Relaxed structures: I4/mmm Pt2Si(112) on P6/mmm YB2(10-11)

4 cells of Pt2Si(112) on 6 of YB2(10-11), with [20-1] along [1-210]; the film is strained by +5.0% and −0.4% in the plane and −2.3% along its normal. The learned potential PET-MAD placed the film on the substrate, for up to three pairs of terminations. DFT then relaxed up to 6 Å on each side of the interface, with the rest of the substrate held and the rest of the film rigid, and the same atoms of each slab alone.

The interface (72 B, 48 Pt, 24 Si and 36 Y atoms), relaxed in r2SCAN+rVV10:
180
Lattice="-9.8873 0 0 -3.2958 -9.6013 0 0 0 38.4" pbc="T T F"
Y -11.535 -8.563 7.399
Y -8.239 -8.563 7.399
Y -4.943 -8.563 7.399
B -9.885 -6.433 7.44
B -6.589 -6.433 7.44
B -3.293 -6.433 7.44
Y -9.887 -3.763 7.399
Y -6.591 -3.763 7.399
Y -3.295 -3.763 7.399
B -8.237 -1.632 7.44
B -4.941 -1.632 7.44
B -1.645 -1.632 7.44
B -11.534 -5.883 7.905
B -8.238 -5.883 7.905
B -4.942 -5.883 7.905
B -9.886 -1.083 7.905
B -6.59 -1.083 7.905
B -3.295 -1.083 7.905
B -9.887 -9.447 9.447
B -6.591 -9.447 9.447
B -3.296 -9.447 9.447
B -8.239 -4.646 9.447
B -4.944 -4.646 9.447
B -1.648 -4.646 9.447
Y -9.888 -6.806 9.884
Y -6.592 -6.806 9.884
Y -3.296 -6.806 9.884
Y -8.24 -2.006 9.884
Y -4.944 -2.006 9.884
Y -1.648 -2.006 9.884
B -11.536 -8.908 10.172
B -8.241 -8.908 10.172
B -4.945 -8.908 10.172
B -9.888 -4.107 10.172
B -6.593 -4.107 10.172
B -3.297 -4.107 10.172
B -11.534 -7.781 11.752
B -8.238 -7.781 11.752
B -4.942 -7.781 11.752
B -9.886 -2.981 11.752
B -6.59 -2.981 11.752
B -3.295 -2.981 11.752
Y -11.535 -5.091 12.125
Y -8.239 -5.091 12.125
Y -4.944 -5.091 12.125
Y -9.887 -0.29 12.125
Y -6.592 -0.29 12.125
Y -3.296 -0.29 12.125
B -9.887 -7.208 12.508
B -6.592 -7.208 12.508
B -3.296 -7.208 12.508
B -8.239 -2.408 12.508
B -4.944 -2.408 12.508
B -1.648 -2.408 12.508
B -9.887 -6.077 14.037
B -6.592 -6.077 14.037
B -3.296 -6.077 14.037
B -8.239 -1.276 14.037
B -4.944 -1.276 14.037
B -1.648 -1.276 14.037
Y -11.535 -8.195 14.42
Y -8.239 -8.195 14.42
Y -4.944 -8.195 14.42
Y -9.887 -3.394 14.42
Y -6.592 -3.394 14.42
Y -3.296 -3.394 14.42
B -11.532 -5.516 14.797
B -8.244 -5.516 14.799
B -4.943 -5.514 14.798
B -9.883 -0.72 14.782
B -6.589 -0.715 14.801
B -3.31 -0.711 14.791
B -3.292 -9.204 16.243
B -9.885 -9.199 16.327
B -6.605 -9.193 16.295
B -8.253 -4.391 16.333
B -4.933 -4.389 16.321
B -1.639 -4.391 16.326
Y -9.899 -6.503 16.74
Y -6.597 -6.489 16.712
Y -3.272 -6.499 16.702
Y -8.234 -1.722 16.725
Y -4.939 -1.702 16.725
Y -1.653 -1.71 16.682
B -4.979 -8.652 17.021
B -11.508 -8.67 17.055
B -8.253 -8.641 17.082
B -9.91 -3.837 17.082
B -6.581 -3.829 17.125
B -3.257 -3.823 17.082
B -4.939 -7.483 18.504
B -9.919 -2.694 18.546
B -11.531 -7.566 18.574
B -8.241 -7.47 18.558
B -6.582 -2.664 18.565
B -3.278 -2.656 18.584
Y -3.335 -9.571 18.809
Y -6.578 -9.52 19.013
Y -8.264 -4.817 19.029
Y -4.85 -4.773 18.987
B -3.313 -7.006 19.154
B -6.533 -6.877 19.24
Y -11.517 -4.784 19.176
Y -6.607 -0.003 19.232
B -9.925 -6.969 19.279
B -4.926 -2.156 19.284
B -1.647 -2.122 19.272
B -8.346 -2.211 19.35
Pt -4.694 -7.812 20.79
Pt -8.21 -7.683 20.776
Si -12.102 -7.943 20.923
Pt -2.948 -3.026 20.972
Pt -8.631 -0.762 21.099
Si -1.439 -0.805 21.125
Pt -4.688 -0.843 21.239
Pt -6.16 -5.513 21.294
Si -5.446 -3.09 21.28
Pt -10.594 -6.169 21.445
Pt -7.799 -3.242 21.357
Si -8.414 -5.484 21.898
Si -2.023 -4.422 22.674
Pt -6.051 -9.237 22.963
Si -8.663 -9.081 23.045
Si -5.179 -6.817 23.079
Pt -2.797 -6.798 23.094
Pt -4.412 -4.329 23.114
Pt -1.271 -1.966 23.118
Pt -11.024 -9.121 23.284
Si -8.681 -1.891 23.256
Pt -6.201 -1.916 23.309
Pt -7.564 -6.979 23.443
Pt -9.61 -4.194 23.374
Pt -4.491 -7.97 25.087
Si -11.908 -7.922 25.145
Pt -11.133 -5.568 25.14
Si -8.597 -5.548 25.13
Pt -6.043 -5.51 25.137
Pt -2.812 -3.162 25.103
Si -5.254 -3.141 25.137
Pt -4.464 -0.707 25.074
Si -2.049 -0.74 25.067
Pt -9.435 -7.924 25.19
Pt -7.784 -3.171 25.184
Pt -9.485 -0.716 25.17
Pt -11.077 -9.159 27.091
Si -8.608 -9.153 27.096
Pt -6.133 -9.14 27.092
Pt -7.781 -6.759 27.091
Si -5.312 -6.753 27.096
Pt -2.837 -6.74 27.092
Pt -4.485 -4.358 27.091
Si -2.016 -4.353 27.096
Pt -9.429 -4.34 27.092
Si -8.608 -1.952 27.096
Pt -1.19 -1.958 27.091
Pt -6.133 -1.939 27.092
Pt -4.472 -7.972 29.022
Pt -9.434 -7.924 29.021
Pt -11.064 -5.572 29.022
Pt -6.138 -5.524 29.021
Pt -7.768 -3.171 29.022
Pt -2.843 -3.123 29.021
Pt -4.472 -0.771 29.022
Pt -9.434 -0.723 29.021
Si -11.898 -7.949 29.12
Si -8.602 -5.549 29.12
Si -5.306 -3.149 29.12
Si -2.011 -0.748 29.12
Pt -11.027 -9.224 30.92
Pt -6.17 -9.08 30.925
Pt -7.731 -6.823 30.92
Pt -2.874 -6.679 30.925
Pt -4.435 -4.423 30.92
Pt -9.465 -4.279 30.925
Pt -1.139 -2.023 30.92
Pt -6.17 -1.879 30.925
Si -8.6 -9.149 31.037
Si -5.304 -6.749 31.037
Si -2.008 -4.349 31.037
Si -8.6 -1.948 31.037

The strained slab of I4/mmm Pt2Si(112) alone (48 Pt and 24 Si atoms), relaxed in r2SCAN+rVV10:
72
Lattice="-9.8873 0 0 -3.2958 -9.6013 0 0 0 23.04" pbc="T T F"
Si -11.902 -7.961 6.569
Si -8.605 -5.562 6.569
Si -5.309 -3.162 6.569
Si -2.013 -0.761 6.569
Pt -4.43 -8.06 6.72
Pt -9.486 -7.862 6.721
Pt -11.022 -5.66 6.72
Pt -6.188 -5.463 6.72
Pt -7.724 -3.262 6.721
Pt -2.892 -3.063 6.72
Pt -4.429 -0.862 6.721
Pt -9.485 -0.66 6.721
Si -8.605 -9.162 8.524
Si -5.309 -6.762 8.525
Si -2.013 -4.361 8.525
Si -8.605 -1.961 8.524
Pt -11.064 -9.183 8.608
Pt -6.146 -9.141 8.608
Pt -7.768 -6.783 8.608
Pt -2.851 -6.741 8.608
Pt -4.472 -4.382 8.608
Pt -9.442 -4.34 8.608
Pt -1.177 -1.982 8.608
Pt -6.146 -1.94 8.608
Si -11.901 -7.962 10.535
Pt -9.423 -7.952 10.537
Pt -4.491 -7.973 10.537
Pt -11.082 -5.572 10.537
Si -8.605 -5.561 10.535
Pt -6.128 -5.551 10.537
Pt -7.787 -3.172 10.537
Si -5.309 -3.161 10.535
Pt -2.832 -3.151 10.537
Pt -9.423 -0.75 10.537
Pt -4.491 -0.772 10.537
Si -2.013 -0.761 10.534
Pt -11.078 -9.171 12.496
Si -8.609 -9.166 12.5
Pt -6.134 -9.152 12.497
Pt -7.782 -6.771 12.496
Si -5.313 -6.765 12.5
Pt -2.838 -6.752 12.497
Pt -9.429 -4.352 12.497
Pt -4.486 -4.371 12.496
Si -2.017 -4.365 12.5
Si -8.609 -1.965 12.5
Pt -6.134 -1.951 12.497
Pt -1.19 -1.97 12.496
Pt -4.473 -7.984 14.427
Pt -9.435 -7.936 14.426
Pt -11.064 -5.584 14.427
Pt -6.139 -5.536 14.426
Pt -7.769 -3.184 14.427
Pt -2.843 -3.136 14.426
Pt -4.473 -0.783 14.427
Pt -9.435 -0.735 14.426
Si -11.899 -7.962 14.525
Si -8.603 -5.561 14.525
Si -5.307 -3.161 14.525
Si -2.011 -0.761 14.525
Pt -11.027 -9.236 16.325
Pt -6.17 -9.092 16.33
Pt -7.731 -6.836 16.325
Pt -2.875 -6.692 16.33
Pt -4.436 -4.436 16.325
Pt -9.466 -4.291 16.33
Pt -1.14 -2.035 16.325
Pt -6.17 -1.891 16.33
Si -8.6 -9.161 16.442
Si -5.305 -6.761 16.442
Si -2.009 -4.361 16.442
Si -8.6 -1.961 16.442
